Relaxed crystal structures

KZrS2 (P63/mmc), relaxed in r2SCAN:
{"group": "P6_3/mmc", "cell": {"a": 3.738, "c": 14.871}, "sites": [["S", "4f", "1/3", "2/3", 0.6008], ["Zr", "2a", 0, 0, 0], ["K", "2c", "1/3", "2/3", 0.25]]}

KTiS2 (P63/mmc), relaxed in r2SCAN:
{"group": "P6_3/mmc", "cell": {"a": 3.649, "c": 14.525}, "sites": [["S", "4f", "1/3", "2/3", 0.5944], ["Ti", "2a", 0, 0, 0], ["K", "2c", "1/3", "2/3", 0.25]]}

NaZrS2 (P63/mmc), relaxed in PBE:
{"group": "P6_3/mmc", "cell": {"a": 3.666, "c": 13.893}, "sites": [["S", "4f", "1/3", "2/3", 0.6111], ["Zr", "2a", 0, 0, 0], ["Na", "2c", "1/3", "2/3", 0.25]]}

NaMoN2 (P63/mmc), relaxed in PBE:
{"group": "P6_3/mmc", "cell": {"a": 2.956, "c": 11.793}, "sites": [["N", "4f", "1/3", "2/3", 0.648], ["Na", "2a", 0, 0, 0], ["Mo", "2c", "1/3", "2/3", 0.25]]}

KZrSe2 (P63/mmc), relaxed in r2SCAN:
{"group": "P6_3/mmc", "cell": {"a": 3.895, "c": 15.529}, "sites": [["Se", "4f", "1/3", "2/3", 0.6021], ["Zr", "2a", 0, 0, 0], ["K", "2c", "1/3", "2/3", 0.25]]}

KZrS2 (P63/mmc), relaxed in PBE:
{"group": "P6_3/mmc", "cell": {"a": 3.687, "c": 15.318}, "sites": [["S", "4f", "1/3", "2/3", 0.6481], ["K", "2a", 0, 0, 0], ["Zr", "2c", "1/3", "2/3", 0.25]]}

Y2CI (P63/mmc), relaxed in PBE:
{"group": "P6_3/mmc", "cell": {"a": 3.774, "c": 14.74}, "sites": [["Y", "4f", "1/3", "2/3", 0.5853], ["C", "2a", 0, 0, 0], ["I", "2c", "1/3", "2/3", 0.25]]}

Zr2BTe (P63/mmc), relaxed in PBE:
{"group": "P6_3/mmc", "cell": {"a": 3.648, "c": 13.426}, "sites": [["Zr", "4f", "1/3", "2/3", 0.5935], ["B", "2a", 0, 0, 0], ["Te", "2c", "1/3", "2/3", 0.25]]}

KHfSe2 (P63/mmc), relaxed in r2SCAN:
{"group": "P6_3/mmc", "cell": {"a": 3.864, "c": 15.456}, "sites": [["Se", "4f", "1/3", "2/3", 0.6007], ["Hf", "2a", 0, 0, 0], ["K", "2c", "1/3", "2/3", 0.25]]}

K2ZrS3 (Cmcm), no spin, relaxed in r2SCAN:
{"group": "Cmcm", "cell": {"a": 12.071, "b": 8.41, "c": 6.875}, "sites": [["K", "8g", 0.3366, 0.1639, 0.25], ["Zr", "4c", 0, 0.0892, 0.25], ["S", "4c", 0, 0.3669, 0.25], ["S", "8e", 0.1422, 0, 0]]}
